Relaxed structures: In0.5625Ga0.4375As/In0.125Al0.8125Ga0.0625As0.6875Sb0.3125 on InP(001)

Each layer is strained to the substrate's lattice, and an alloy is one quasirandom cell.

Bulk In0.125Al0.8125Ga0.0625As0.6875Sb0.3125, strained in its (001) plane (13 Al, 11 As, 1 Ga, 2 In and 5 Sb atoms), relaxed in r2SCAN+rVV10:
32
Lattice="8.3226 0 0 0 8.3226 0 0 0 11.6926" pbc="T T T"
Al 0.034 4.185 0.785
Al 4.14 4.282 0.842
In 0.013 8.306 0.809
Al 4.154 8.197 0.863
As 2.084 4.211 2.215
As 6.244 4.193 2.196
As 2.179 8.281 2.296
As 6.15 8.288 2.277
Al 2.183 2.097 3.539
Ga 6.139 2.078 3.583
Al 2.089 6.232 3.643
Al 6.231 6.243 3.662
Sb 0.011 2.063 5.039
As 4.131 2.069 5.047
As 0.025 6.276 4.989
As 4.133 6.251 5.032
Al 4.132 4.171 6.369
Al 0.016 4.305 6.43
Al 0.11 8.191 6.536
Al 4.05 8.304 6.472
Sb 6.217 4.295 7.936
Sb 2.092 4.181 8.019
Sb 6.233 8.203 7.965
As 2.083 8.274 8.038
Al 2.004 1.984 9.478
In 6.333 2.102 9.561
Al 2.103 6.31 9.585
Al 6.211 6.235 9.689
As 0.018 6.16 10.968
Sb 4.065 2.064 11.113
As 0.13 2.166 11.055
As 4.136 6.255 11.05

A superlattice of the two layers (19 Al, 42 As, 13 Ga, 16 In and 6 Sb atoms), relaxed in r2SCAN:
96
Lattice="8.3226 0 0 0 8.3226 0 0 0 35.2529" pbc="T T T"
Ga 4.192 4.188 0.688
In 8.301 4.245 0.737
In 4.191 8.307 0.689
In 8.291 8.23 0.79
As 2.19 4.252 2.139
As 6.14 4.172 2.225
As 2.107 8.217 2.29
As 6.212 8.318 2.38
In 2.097 2.127 3.687
Ga 6.22 2.138 3.675
Ga 2.122 6.181 3.662
Ga 6.203 6.191 3.675
As -0.001 6.137 5.008
As 8.21 2.182 5.13
As 4.162 6.15 5.076
As 4.271 2.176 5.166
Ga 8.285 4.2 6.546
Ga 4.198 4.196 6.571
In 4.198 8.294 6.589
In 8.279 8.283 6.568
As 2.077 4.165 7.881
As 6.246 4.265 8.002
As 2.081 0.011 8.091
As 6.234 8.22 8.21
In 6.229 2.14 9.588
In 2.1 2.152 9.578
In 2.099 6.185 9.567
Ga 6.232 6.182 9.573
As 8.22 6.212 11.007
As 0.006 2.092 11.131
As 4.271 6.134 11.078
As 4.163 2.192 11.207
Ga 4.204 4.206 12.622
In 4.198 8.283 12.623
In 8.28 8.274 12.629
In 8.288 4.194 12.659
As 2.196 4.274 14.052
As 6.131 4.166 14.171
As 2.079 8.204 14.162
As 6.237 0.002 14.277
In 2.121 2.114 15.556
Ga 6.193 2.119 15.598
Ga 2.114 6.199 15.579
Ga 6.211 6.211 15.589
As 8.32 6.119 16.924
As 8.228 2.204 16.984
As 4.165 6.233 17.013
As 4.25 2.085 17.113
Al 4.186 4.19 18.43
Al 8.289 4.172 18.449
Al 4.18 8.289 18.409
In 8.297 8.311 18.394
As 2.094 4.173 19.779
As 2.184 8.315 19.836
As 6.217 4.192 19.874
As 6.13 8.292 19.896
Al 2.179 2.092 21.15
Ga 6.134 2.068 21.231
Al 2.106 6.236 21.191
Al 6.206 6.254 21.295
As 0.041 6.28 22.575
Sb 0.017 2.06 22.67
As 4.117 2.065 22.681
As 4.107 6.256 22.655
Al 4.12 4.174 24.002
Al 0.021 4.317 24.045
Al 4.038 8.303 24.108
Al 0.116 8.181 24.154
Sb 6.221 4.301 25.565
Sb 6.236 8.198 25.591
Sb 2.081 4.183 25.66
As 2.075 8.272 25.674
Al 1.996 1.978 27.119
In 6.336 2.099 27.199
Al 2.1 6.316 27.229
Al 6.215 6.239 27.331
As 0.023 6.177 28.628
As 0.133 2.151 28.712
As 4.134 6.263 28.692
Sb 4.059 2.057 28.755
Al 0.05 4.185 30.118
Al 4.129 4.286 30.17
Al 4.152 8.196 30.218
In 0.025 8.306 30.206
As 6.246 4.197 31.488
As 2.09 4.22 31.578
As 2.211 8.273 31.709
As 6.132 8.292 31.654
Al 2.226 2.119 32.927
Ga 6.119 2.127 32.918
Al 6.232 6.201 32.994
Al 2.104 6.21 33.073
Sb 0 2.065 34.326
As 8.301 6.25 34.335
As 4.171 2.192 34.446
As 4.198 6.135 34.425
